Relaxed structures from a DFT study of these cases:
- tetrakis(tert-butoxo)hafnium adsorbed on a full inhibitor layer of ethanol (bound by EtOH → C2H5O* + ½ H2; 5.7 per nm²) on bare Ru(0001)
- the reaction Hf(OtBu)4 → C16H35HfO4* + H* (by C-H scission; Hf(OtBu)4 = tetrakis(tert-butoxo)hafnium) at a full inhibitor layer of ethanol (bound by EtOH → C2H5O* + ½ H2; 5.7 per nm²) on bare Ru(0001)
- the reaction Hf(OtBu)4 → Hf(OtBu)3* + OtBu* (Hf(OtBu)4 = tetrakis(tert-butoxo)hafnium) at a full inhibitor layer of ethanol (bound by EtOH → C2H5O* + ½ H2; 5.7 per nm²) on bare Ru(0001)
- the reaction [C2H5O]* + Hf(OtBu)4 → OtBu* + [C2H5O]Hf(OtBu)3 (Hf(OtBu)4 = tetrakis(tert-butoxo)hafnium) at a full inhibitor layer of ethanol (bound by EtOH → C2H5O* + ½ H2; 5.7 per nm²) on bare Ru(0001)
- tetrakis(tert-butoxo)hafnium adsorbed on a full inhibitor layer of ethanol (bound by EtOH → C2H5O* + ½ H2; 5.7 per nm²), less one molecule per cell, on bare Ru(0001)
- the reaction Hf(OtBu)4 → C16H35HfO4* + H* (by C-H scission; Hf(OtBu)4 = tetrakis(tert-butoxo)hafnium) at a full inhibitor layer of ethanol (bound by EtOH → C2H5O* + ½ H2; 5.7 per nm²), less one molecule per cell, on bare Ru(0001)
- the reaction [C2H5O]* + Hf(OtBu)4 → OtBu* + [C2H5O]Hf(OtBu)3 (Hf(OtBu)4 = tetrakis(tert-butoxo)hafnium) at a full inhibitor layer of ethanol (bound by EtOH → C2H5O* + ½ H2; 5.7 per nm²), less one molecule per cell, on bare Ru(0001)
- the reaction Hf(OtBu)4 → Hf(OtBu)3* + OtBu* (Hf(OtBu)4 = tetrakis(tert-butoxo)hafnium) at a full inhibitor layer of ethanol (bound by EtOH → C2H5O* + ½ H2; 5.7 per nm²), less one molecule per cell, on bare Ru(0001)

They can include metastable forms and reference structures, such as a clean host or a free molecule. Learned potentials proposed many of the starting structures, and made any amorphous part.

A slab (C32H76HfO12Ru100), relaxed in r2SCAN+rVV10 with the first 50 atoms held:
221
Lattice="13.485 0 0 -6.7425 11.6784 0 0 0 32.5" pbc="T T F"
Ru 0 1.557 6
Ru 2.697 1.557 6
Ru 5.394 1.557 6
Ru 8.091 1.557 6
Ru 10.788 1.557 6
Ru -1.349 3.893 6
Ru 1.348 3.893 6
Ru 4.045 3.893 6
Ru 6.742 3.893 6
Ru 9.439 3.893 6
Ru -2.697 6.229 6
Ru 0 6.229 6
Ru 2.697 6.229 6
Ru 5.394 6.229 6
Ru 8.091 6.229 6
Ru -4.046 8.564 6
Ru -1.349 8.564 6
Ru 1.348 8.564 6
Ru 4.045 8.564 6
Ru 6.742 8.564 6
Ru -5.394 10.9 6
Ru -2.697 10.9 6
Ru 0 10.9 6
Ru 2.697 10.9 6
Ru 5.394 10.9 6
Ru 1.348 0.779 8.126
Ru 4.045 0.779 8.126
Ru 6.742 0.779 8.126
Ru 9.439 0.779 8.126
Ru 12.136 0.779 8.126
Ru 0 3.114 8.126
Ru 2.697 3.114 8.126
Ru 5.394 3.114 8.126
Ru 8.091 3.114 8.126
Ru 10.788 3.114 8.126
Ru -1.349 5.45 8.126
Ru 1.348 5.45 8.126
Ru 4.045 5.45 8.126
Ru 6.742 5.45 8.126
Ru 9.439 5.45 8.126
Ru -2.697 7.786 8.126
Ru 0 7.786 8.126
Ru 2.697 7.786 8.126
Ru 5.394 7.786 8.126
Ru 8.091 7.786 8.126
Ru -4.046 10.121 8.126
Ru -1.349 10.121 8.126
Ru 1.348 10.121 8.126
Ru 4.045 10.121 8.126
Ru 6.742 10.121 8.126
Ru 0.019 1.555 10.24
Ru -1.354 3.906 10.248
Ru 4.051 3.898 10.247
Ru 0.001 6.224 10.223
Ru 8.097 6.238 10.245
Ru -4.059 8.556 10.24
Ru -1.33 8.565 10.248
Ru 4.05 8.566 10.217
Ru -0.009 10.902 10.244
Ru 2.711 10.902 10.244
Ru 2.679 1.553 10.261
Ru 5.402 1.555 10.256
Ru 8.083 1.571 10.262
Ru 10.776 1.563 10.258
Ru 1.358 3.899 10.276
Ru 6.735 3.889 10.254
Ru 9.44 3.889 10.255
Ru -2.695 6.216 10.273
Ru 2.697 6.225 10.269
Ru 5.396 6.23 10.276
Ru 1.344 8.558 10.277
Ru 6.743 8.552 10.262
Ru -5.388 10.901 10.256
Ru -2.693 10.912 10.256
Ru 5.383 10.896 10.261
Ru 4.04 0.821 12.311
Ru 6.77 0.754 12.321
Ru 9.396 0.752 12.312
Ru 12.101 0.802 12.278
Ru -0.022 3.086 12.292
Ru 2.723 3.105 12.312
Ru 5.353 3.101 12.316
Ru 10.835 3.103 12.318
Ru 8.085 3.159 12.317
Ru 4.035 5.444 12.3
Ru 9.423 5.433 12.306
Ru -1.334 5.463 12.313
Ru 1.351 5.454 12.327
Ru 6.77 5.452 12.317
Ru -2.715 7.811 12.287
Ru 0.02 7.754 12.317
Ru 2.743 7.805 12.31
Ru 5.398 7.799 12.333
Ru 8.061 7.792 12.299
Ru -4.001 10.091 12.296
Ru -1.384 10.082 12.308
Ru 4.049 10.089 12.301
Ru 1.324 10.154 12.289
Ru 6.781 10.166 12.307
Ru 1.323 0.708 12.353
O -0.009 6.19 13.836
O -1.309 2.416 13.854
O 4.035 2.38 13.884
O 8.135 4.701 13.874
O 4.097 8.647 13.865
O -2.639 9.3 13.879
O 1.347 11.639 13.867
O -6.372 11.32 14.046
H -4.77 10.312 14.88
H 3.202 4.607 15.125
C -5.784 10.638 15.145
H -1.377 11.184 15.106
H 9.705 6.466 15.192
H 8.012 6.975 15.225
C -1.262 2.542 15.265
C 3.889 2.58 15.282
H 4.957 4.447 15.312
C 8.303 4.84 15.276
C 0.048 6.124 15.258
H 2.059 6.847 15.343
C 4.239 8.854 15.269
C -2.376 9.309 15.276
H 7.12 9.725 15.338
C 1.36 11.547 15.285
H 5.835 7.435 15.45
H 4.856 9.75 15.414
H 10.219 1.853 15.541
H -1.48 3.586 15.524
H 0.292 5.092 15.533
H 0.835 8.11 15.501
H -1.494 8.68 15.453
H 11.445 0.578 15.603
H 6.537 1.302 15.589
H 8.152 1.999 15.585
H 2.912 2.178 15.576
H -0.241 2.309 15.589
C 3.992 4.044 15.636
H 9.069 4.122 15.598
C 8.726 6.249 15.631
H -0.952 6.359 15.646
H 0.75 10.683 15.576
H 2.392 11.352 15.598
H 3.244 9.054 15.682
H -3.035 11.324 15.683
H 4.662 2 15.798
H 7.356 4.571 15.758
H 4.243 6.768 15.816
C 1.086 7.083 15.782
H -3.231 8.853 15.793
C -2.127 10.721 15.753
C 7.568 1.135 15.907
C 11.223 1.608 15.895
C 4.874 7.65 15.925
H 1.524 0.758 16.186
C -5.76 11.508 16.382
H -0.029 0.083 16.706
H 3.891 4.187 16.716
H 8.78 6.379 16.716
H -1.766 10.736 16.786
H 1.158 7.016 16.87
H 7.599 1.063 16.999
H 11.244 1.688 16.985
H 5.039 7.836 16.991
H -5.255 10.986 17.2
H 1.632 9.466 17.596
H 3.388 11.273 17.587
H 3.698 0.95 17.734
H 6.452 3.474 17.733
H 8.915 2.875 17.865
H 6.83 5.176 18.055
H 9.378 4.543 18.244
H 2.78 8.34 18.34
H 4.567 10.2 18.361
C 6.607 4.214 18.521
C 2.028 9.105 18.547
C 3.759 10.912 18.547
C 3.453 1.366 18.712
H 2.379 1.56 18.746
C 9.045 3.596 18.674
H -3.283 10.291 18.67
H 3.985 2.313 18.827
H 10.908 0.085 19.099
H 5.68 4.311 19.091
H 1.209 8.649 19.108
H 9.824 3.226 19.344
C 2.625 10.266 19.334
C 7.738 3.769 19.444
O 1.61 11.234 19.517
C -3.546 10.721 19.638
O 5.276 0.198 19.711
H -4.633 10.817 19.695
C 3.875 0.398 19.812
O 7.382 2.517 19.997
H 8.184 5.748 20.212
Hf 7.035 0.669 20.37
H -3.215 10.036 20.421
C 7.917 4.759 20.591
H 3.889 9.041 20.605
C 3.113 9.803 20.703
C 3.558 0.981 21.187
H 6.991 4.843 21.162
H 2.485 1.142 21.309
H 4.064 1.944 21.311
H 8.708 4.419 21.262
H 2.284 9.385 21.277
H 3.525 10.648 21.258
H 3.903 0.307 21.973
O 7.088 0.418 22.272
H 9.107 1.873 23.173
H 7.604 2.804 23.271
C 7.36 0.69 23.634
C 8.166 1.982 23.718
H 2.351 11.081 23.654
H 5.455 1.662 23.933
H 0.842 10.272 24.1
C 1.413 11.196 24.2
H -1.299 11.601 24.266
C 6.029 0.839 24.363
H 8.394 2.238 24.755
H 1.642 11.353 25.256
H 6.185 1.041 25.424

A slab (C16H40O8Ru100), relaxed in r2SCAN+rVV10 with the first 50 atoms held:
164
Lattice="13.485 0 0 -6.7425 11.6784 0 0 0 25" pbc="T T F"
Ru 0 1.557 6
Ru 2.697 1.557 6
Ru 5.394 1.557 6
Ru 8.091 1.557 6
Ru 10.788 1.557 6
Ru -1.349 3.893 6
Ru 1.348 3.893 6
Ru 4.045 3.893 6
Ru 6.742 3.893 6
Ru 9.439 3.893 6
Ru -2.697 6.229 6
Ru 0 6.229 6
Ru 2.697 6.229 6
Ru 5.394 6.229 6
Ru 8.091 6.229 6
Ru -4.046 8.564 6
Ru -1.349 8.564 6
Ru 1.348 8.564 6
Ru 4.045 8.564 6
Ru 6.742 8.564 6
Ru -5.394 10.9 6
Ru -2.697 10.9 6
Ru 0 10.9 6
Ru 2.697 10.9 6
Ru 5.394 10.9 6
Ru 1.348 0.779 8.126
Ru 4.045 0.779 8.126
Ru 6.742 0.779 8.126
Ru 9.439 0.779 8.126
Ru 12.136 0.779 8.126
Ru 0 3.114 8.126
Ru 2.697 3.114 8.126
Ru 5.394 3.114 8.126
Ru 8.091 3.114 8.126
Ru 10.788 3.114 8.126
Ru -1.349 5.45 8.126
Ru 1.348 5.45 8.126
Ru 4.045 5.45 8.126
Ru 6.742 5.45 8.126
Ru 9.439 5.45 8.126
Ru -2.697 7.786 8.126
Ru 0 7.786 8.126
Ru 2.697 7.786 8.126
Ru 5.394 7.786 8.126
Ru 8.091 7.786 8.126
Ru -4.046 10.121 8.126
Ru -1.349 10.121 8.126
Ru 1.348 10.121 8.126
Ru 4.045 10.121 8.126
Ru 6.742 10.121 8.126
Ru 0.019 1.555 10.239
Ru -1.355 3.906 10.248
Ru 4.051 3.898 10.247
Ru 0.001 6.223 10.223
Ru 8.098 6.238 10.246
Ru -4.059 8.556 10.24
Ru -1.331 8.565 10.247
Ru 4.05 8.566 10.216
Ru -0.008 10.902 10.244
Ru 2.71 10.903 10.243
Ru 2.679 1.553 10.261
Ru 5.402 1.555 10.256
Ru 8.083 1.572 10.263
Ru 10.776 1.563 10.258
Ru 1.358 3.9 10.275
Ru 6.735 3.888 10.256
Ru 9.44 3.89 10.257
Ru -2.695 6.215 10.275
Ru 2.697 6.224 10.27
Ru 5.395 6.23 10.277
Ru 1.345 8.559 10.276
Ru 6.743 8.552 10.261
Ru -5.388 10.901 10.256
Ru -2.693 10.912 10.256
Ru 5.383 10.897 10.26
Ru 4.039 0.821 12.31
Ru 6.773 0.751 12.321
Ru 9.395 0.752 12.311
Ru 12.102 0.806 12.277
Ru -0.02 3.087 12.293
Ru 2.724 3.103 12.31
Ru 5.352 3.1 12.315
Ru 10.835 3.103 12.319
Ru 8.086 3.16 12.32
Ru 4.036 5.444 12.3
Ru 9.42 5.434 12.31
Ru -1.332 5.463 12.316
Ru 1.35 5.455 12.328
Ru 6.772 5.453 12.319
Ru -2.715 7.811 12.287
Ru 0.019 7.752 12.316
Ru 2.744 7.805 12.309
Ru 5.398 7.8 12.332
Ru 8.062 7.793 12.299
Ru -4 10.09 12.295
Ru -1.382 10.083 12.307
Ru 4.049 10.09 12.299
Ru 1.324 10.15 12.288
Ru 6.781 10.167 12.307
Ru 1.324 0.707 12.353
O -0.008 6.209 13.841
O -1.306 2.401 13.853
O 4.023 2.38 13.887
O 8.125 4.706 13.887
O 4.095 8.653 13.86
O -2.642 9.313 13.877
O 1.347 11.64 13.867
O -6.372 11.318 14.05
H -4.778 10.289 14.866
H 3.216 4.648 15.076
C -5.784 10.627 15.143
H 9.705 6.472 15.18
H 8.019 7 15.234
H -1.39 11.216 15.158
C -1.252 2.475 15.269
C 3.849 2.607 15.279
H 4.963 4.447 15.29
C 8.288 4.862 15.289
C 0.035 6.214 15.265
H 2.034 6.971 15.342
C 4.238 8.869 15.263
C -2.417 9.348 15.279
H 7.112 9.72 15.338
C 1.335 11.622 15.288
H 8.176 2.082 15.417
H 0.79 8.221 15.386
H 4.876 9.75 15.399
H 11.457 0.499 15.524
H 6.546 1.433 15.482
H 10.232 1.776 15.522
H 5.811 7.429 15.472
H -1.536 8.731 15.494
H -0.23 2.231 15.577
H 2.854 2.239 15.553
H -1.47 3.509 15.566
C 3.984 4.074 15.609
H 9.045 4.14 15.622
H 0.294 5.201 15.596
C 8.729 6.268 15.633
H -0.973 6.45 15.629
H 0.693 10.795 15.614
H -3.091 11.376 15.576
H 2.354 11.417 15.635
C 1.051 7.221 15.747
H 3.246 9.098 15.67
C -2.199 10.77 15.741
C 7.572 1.265 15.815
H 4.594 2.015 15.823
H 7.337 4.611 15.775
H 4.203 6.783 15.799
H -3.282 8.891 15.778
C 11.234 1.514 15.864
C 4.844 7.656 15.928
H 1.545 0.74 16.183
C -5.737 11.491 16.385
H -0.001 0.066 16.723
H 3.872 4.242 16.684
H 8.798 6.394 16.717
H 1.105 7.23 16.839
H -1.939 10.801 16.803
H 7.609 1.291 16.907
H 11.257 1.545 16.957
H 4.984 7.835 16.997
H -5.222 10.963 17.192

A slab (C16H40O8Ru100), relaxed in r2SCAN+rVV10 with the first 50 atoms held:
164
Lattice="13.485 0 0 -6.7425 11.6784 0 0 0 25" pbc="T T F"
Ru 0 1.557 6
Ru 2.697 1.557 6
Ru 5.394 1.557 6
Ru 8.091 1.557 6
Ru 10.788 1.557 6
Ru -1.349 3.893 6
Ru 1.348 3.893 6
Ru 4.045 3.893 6
Ru 6.742 3.893 6
Ru 9.439 3.893 6
Ru -2.697 6.229 6
Ru 0 6.229 6
Ru 2.697 6.229 6
Ru 5.394 6.229 6
Ru 8.091 6.229 6
Ru -4.046 8.564 6
Ru -1.349 8.564 6
Ru 1.348 8.564 6
Ru 4.045 8.564 6
Ru 6.742 8.564 6
Ru -5.394 10.9 6
Ru -2.697 10.9 6
Ru 0 10.9 6
Ru 2.697 10.9 6
Ru 5.394 10.9 6
Ru 1.348 0.779 8.126
Ru 4.045 0.779 8.126
Ru 6.742 0.779 8.126
Ru 9.439 0.779 8.126
Ru 12.136 0.779 8.126
Ru 0 3.114 8.126
Ru 2.697 3.114 8.126
Ru 5.394 3.114 8.126
Ru 8.091 3.114 8.126
Ru 10.788 3.114 8.126
Ru -1.349 5.45 8.126
Ru 1.348 5.45 8.126
Ru 4.045 5.45 8.126
Ru 6.742 5.45 8.126
Ru 9.439 5.45 8.126
Ru -2.697 7.786 8.126
Ru 0 7.786 8.126
Ru 2.697 7.786 8.126
Ru 5.394 7.786 8.126
Ru 8.091 7.786 8.126
Ru -4.046 10.121 8.126
Ru -1.349 10.121 8.126
Ru 1.348 10.121 8.126
Ru 4.045 10.121 8.126
Ru 6.742 10.121 8.126
Ru 0.016 1.556 10.235
Ru -1.355 3.909 10.239
Ru 9.43 3.889 10.244
Ru -0.001 6.227 10.221
Ru -4.05 8.557 10.227
Ru 4.049 8.565 10.222
Ru -5.389 10.908 10.234
Ru -2.693 10.902 10.234
Ru -0.003 10.89 10.241
Ru 2.697 1.578 10.259
Ru 5.395 1.567 10.272
Ru 8.091 1.569 10.255
Ru 10.777 1.561 10.252
Ru 1.369 3.895 10.265
Ru 4.047 3.89 10.255
Ru 6.738 3.878 10.262
Ru -2.7 6.22 10.273
Ru 2.698 6.226 10.263
Ru 5.39 6.235 10.259
Ru 8.093 6.23 10.258
Ru -1.328 8.562 10.29
Ru 1.336 8.554 10.28
Ru 6.733 8.554 10.281
Ru 2.71 10.897 10.252
Ru 5.382 10.901 10.284
Ru 1.348 0.742 12.305
Ru 9.406 0.725 12.314
Ru 4.065 0.761 12.313
Ru 6.767 0.803 12.291
Ru 12.111 0.803 12.289
Ru -0.016 3.08 12.287
Ru 2.709 3.128 12.311
Ru 5.367 3.122 12.307
Ru 10.84 3.102 12.288
Ru 8.088 3.154 12.341
Ru 4.022 5.396 12.295
Ru 9.424 5.389 12.32
Ru -1.313 5.47 12.304
Ru 1.345 5.457 12.319
Ru 6.703 5.471 12.288
Ru -2.75 7.786 12.297
Ru 0.008 7.765 12.339
Ru 2.741 7.802 12.306
Ru 5.376 7.786 12.321
Ru 8.108 7.777 12.314
Ru -4.048 10.091 12.254
Ru 4.054 10.09 12.324
Ru -1.365 10.168 12.328
Ru 1.335 10.173 12.301
Ru 6.777 10.184 12.314
O -1.302 2.469 13.878
O 0.032 6.134 13.862
O -4.094 8.362 13.883
O 4.086 8.516 13.863
O 1.489 11.546 13.933
O 8.859 4.185 14.03
O -2.342 11.194 13.966
O -5.711 11.27 14.006
H 6.894 5.978 14.531
H 6.162 4.364 14.81
H 5.807 0.608 15.016
H 0.998 1.321 15.107
H -2.822 6.325 15.086
C 4.895 0.024 15.196
C 0.648 0.285 15.19
C -1.449 2.943 15.212
H -1.66 4.018 15.166
C 6.886 5.088 15.195
H 2.243 6.709 15.185
H 6.394 8.71 15.178
C 1.976 11.135 15.215
H 3.071 11.088 15.156
H 13.039 0.32 15.253
H 10.022 2.306 15.251
C 8.271 4.485 15.282
C 0.269 5.925 15.257
C -4.132 8.014 15.262
C 4.285 8.318 15.262
H 0.597 4.888 15.382
H 4.376 7.238 15.432
H -2.001 7.856 15.398
H 1.612 10.118 15.405
H 8.458 7.411 15.453
H 4.141 0.716 15.594
C -2.882 7.262 15.65
H 1.005 7.912 15.58
H 5.404 10.119 15.568
H -0.498 2.801 15.74
C 1.323 6.879 15.747
C 5.514 9.045 15.735
H 8.949 5.164 15.813
H -0.675 6.061 15.791
H 3.393 8.674 15.787
H -4.231 8.943 15.832
H -0.807 9.91 15.767
C 10.905 2.216 15.885
H 8.222 3.557 15.865
H 11.134 1.156 16.011
H 8.387 1.427 16.005
H 6.536 5.436 16.172
C -1.591 10.565 16.158
C 8.273 0.391 16.319
H -2.496 9.972 16.291
C -5.495 11.324 16.422
H -4.407 11.315 16.35
H -5.843 10.299 16.548
H 7.234 0.23 16.586
H -2.871 7.043 16.722
H 1.522 6.731 16.811
H 5.673 8.868 16.802
H 10.684 2.648 16.865
H -1.287 10.938 17.138
H 8.885 0.235 17.211
H 0.965 0.216 17.312

A slab (C32H76HfO12Ru100), relaxed in r2SCAN+rVV10 with the first 50 atoms held:
221
Lattice="13.485 0 0 -6.7425 11.6784 0 0 0 32.5" pbc="T T F"
Ru 0 1.557 6
Ru 2.697 1.557 6
Ru 5.394 1.557 6
Ru 8.091 1.557 6
Ru 10.788 1.557 6
Ru -1.349 3.893 6
Ru 1.348 3.893 6
Ru 4.045 3.893 6
Ru 6.742 3.893 6
Ru 9.439 3.893 6
Ru -2.697 6.229 6
Ru 0 6.229 6
Ru 2.697 6.229 6
Ru 5.394 6.229 6
Ru 8.091 6.229 6
Ru -4.046 8.564 6
Ru -1.349 8.564 6
Ru 1.348 8.564 6
Ru 4.045 8.564 6
Ru 6.742 8.564 6
Ru -5.394 10.9 6
Ru -2.697 10.9 6
Ru 0 10.9 6
Ru 2.697 10.9 6
Ru 5.394 10.9 6
Ru 1.348 0.779 8.126
Ru 4.045 0.779 8.126
Ru 6.742 0.779 8.126
Ru 9.439 0.779 8.126
Ru 12.136 0.779 8.126
Ru 0 3.114 8.126
Ru 2.697 3.114 8.126
Ru 5.394 3.114 8.126
Ru 8.091 3.114 8.126
Ru 10.788 3.114 8.126
Ru -1.349 5.45 8.126
Ru 1.348 5.45 8.126
Ru 4.045 5.45 8.126
Ru 6.742 5.45 8.126
Ru 9.439 5.45 8.126
Ru -2.697 7.786 8.126
Ru 0 7.786 8.126
Ru 2.697 7.786 8.126
Ru 5.394 7.786 8.126
Ru 8.091 7.786 8.126
Ru -4.046 10.121 8.126
Ru -1.349 10.121 8.126
Ru 1.348 10.121 8.126
Ru 4.045 10.121 8.126
Ru 6.742 10.121 8.126
Ru 0.021 1.545 10.234
Ru 5.389 1.555 10.248
Ru 9.437 3.89 10.218
Ru 0.007 6.229 10.233
Ru 5.394 6.223 10.239
Ru 8.101 6.24 10.238
Ru 4.054 8.565 10.25
Ru -2.7 10.907 10.245
Ru 0 10.894 10.239
Ru 2.711 10.883 10.24
Ru 2.695 1.551 10.262
Ru 8.09 1.57 10.253
Ru 10.788 1.561 10.265
Ru -1.364 3.887 10.259
Ru 1.352 3.904 10.269
Ru 4.053 3.892 10.279
Ru 6.733 3.88 10.257
Ru -2.703 6.235 10.263
Ru 2.714 6.218 10.266
Ru -4.041 8.563 10.253
Ru -1.346 8.557 10.267
Ru 1.345 8.56 10.266
Ru 6.74 8.556 10.265
Ru -5.391 10.906 10.258
Ru 5.385 10.893 10.264
Ru 1.348 0.726 12.345
Ru 9.394 0.732 12.292
Ru 4.087 0.772 12.326
Ru 6.776 0.787 12.29
Ru 12.135 0.813 12.272
Ru -0.026 3.08 12.274
Ru 2.673 3.099 12.305
Ru 5.449 3.097 12.31
Ru 8.104 3.139 12.308
Ru 9.432 5.405 12.265
Ru -1.311 5.487 12.286
Ru 1.343 5.484 12.315
Ru 6.716 5.471 12.288
Ru -0.009 7.77 12.319
Ru 2.723 7.812 12.287
Ru 5.404 7.763 12.289
Ru 8.08 7.75 12.304
Ru -4.044 10.119 12.265
Ru -1.347 10.113 12.291
Ru 1.339 10.146 12.291
Ru 6.741 10.094 12.287
Ru 10.8 3.11 12.412
Ru 4.001 5.414 12.423
Ru -2.749 7.787 12.363
Ru 4.052 10.102 12.361
H 5.417 4.7 13.349
O 1.326 11.63 13.848
O -1.274 2.308 13.853
O 9.374 4.006 13.851
O -0.177 6.278 13.866
O 1.323 0.454 14.317
O 4.347 0.662 14.325
H 2.801 2.546 14.268
H 7.179 10.232 14.347
H -1.486 10.45 14.288
C 3.128 5.446 14.402
H 2.089 5.816 14.449
H 8.486 7.39 14.361
O -2.949 7.786 14.379
H 3.059 8.252 14.428
O 4.022 10.099 14.351
H -3.283 10.494 14.471
H 5.498 7.779 14.731
H -4.536 9.072 14.705
H 6.104 11.591 14.71
H 1.306 3.462 14.79
H 3.723 6.276 14.786
C -2.361 11.05 14.76
C -4.209 8.033 14.885
C -6.347 11.258 14.855
H 5.029 3.304 14.989
C 2.314 3.154 15.073
H 7.548 5.598 15.106
C 3.688 8.95 15.054
H 10.145 1.66 15.242
C 9.341 4.394 15.229
C -1.326 2.367 15.277
H 10.023 5.244 15.336
C -0.403 6.276 15.281
C 1.258 11.529 15.269
H -1.477 6.151 15.445
H -0.46 8.403 15.439
H 6.497 1.375 15.473
H 7.272 3.894 15.464
C 3.176 4.336 15.453
H 0.593 10.691 15.51
H 8.161 1.961 15.589
H -1.493 3.414 15.556
C 4.913 8.213 15.563
H 2.263 11.283 15.626
H 11.294 0.413 15.671
H -0.342 2.068 15.654
C 7.936 4.736 15.656
H 0.139 5.418 15.694
C 11.061 1.47 15.803
H 9.723 3.567 15.833
C 4.575 3.868 15.809
H 1.146 7.7 15.762
C 7.493 1.144 15.858
H 2.25 2.412 15.874
C 0.071 7.565 15.899
H 3.03 9.205 15.9
H 5.212 4.724 16.044
H 5.567 8.911 16.087
H 4.64 7.412 16.255
C -2.181 10.931 16.266
C -6.064 11.042 16.334
C -4.31 7.763 16.381
H -5.104 10.546 16.483
O 2.61 4.922 16.639
H 9.525 6.762 16.632
H -2.109 9.882 16.556
H -1.282 11.45 16.594
H 4.522 3.209 16.679
H 7.916 4.96 16.725
H 8.14 7.867 16.716
H 0.719 0.338 16.829
H 6.638 10.449 16.811
H -3.04 11.388 16.762
H 10.874 1.665 16.863
H -3.698 8.481 16.929
H 7.45 1.081 16.95
H -0.136 7.563 16.973
H -0.135 3.971 17.437
H 1.317 9.779 17.621
H 3.828 10.048 17.687
H 6.398 6.209 17.968
H 6.287 3.684 18.141
H -1.186 5.093 18.32
O 2.721 7.665 18.291
H -1.469 3.343 18.423
C -0.699 4.116 18.361
Hf 2.726 5.718 18.385
H 1.517 2.556 18.62
C 1.346 9.583 18.694
C 3.849 9.734 18.732
H 4.773 9.18 18.905
H 0.482 8.968 18.955
C 6.455 6.257 19.058
C 2.639 8.858 19.058
C 6.292 3.757 19.229
O 4.354 5.145 19.219
H 1.269 10.534 19.226
O 1.219 5.076 19.417
H 7.508 6.244 19.351
H 6.017 7.204 19.381
H 3.86 10.63 19.36
C 0.974 2.696 19.56
H 5.707 2.929 19.634
H 7.321 3.66 19.578
C 0.254 4.043 19.551
H 0.266 1.871 19.673
C 5.691 5.088 19.675
H 1.691 2.657 20.383
C 2.644 8.482 20.539
H -0.992 5.234 20.848
H 1.81 7.811 20.757
H 3.578 7.972 20.792
C -0.493 4.264 20.86
H -1.242 3.484 21.016
C 5.68 5.191 21.196
H 2.552 9.364 21.177
H 5.225 6.134 21.505
H 5.099 4.373 21.624
H 6.694 5.148 21.599
H 0.206 4.245 21.697
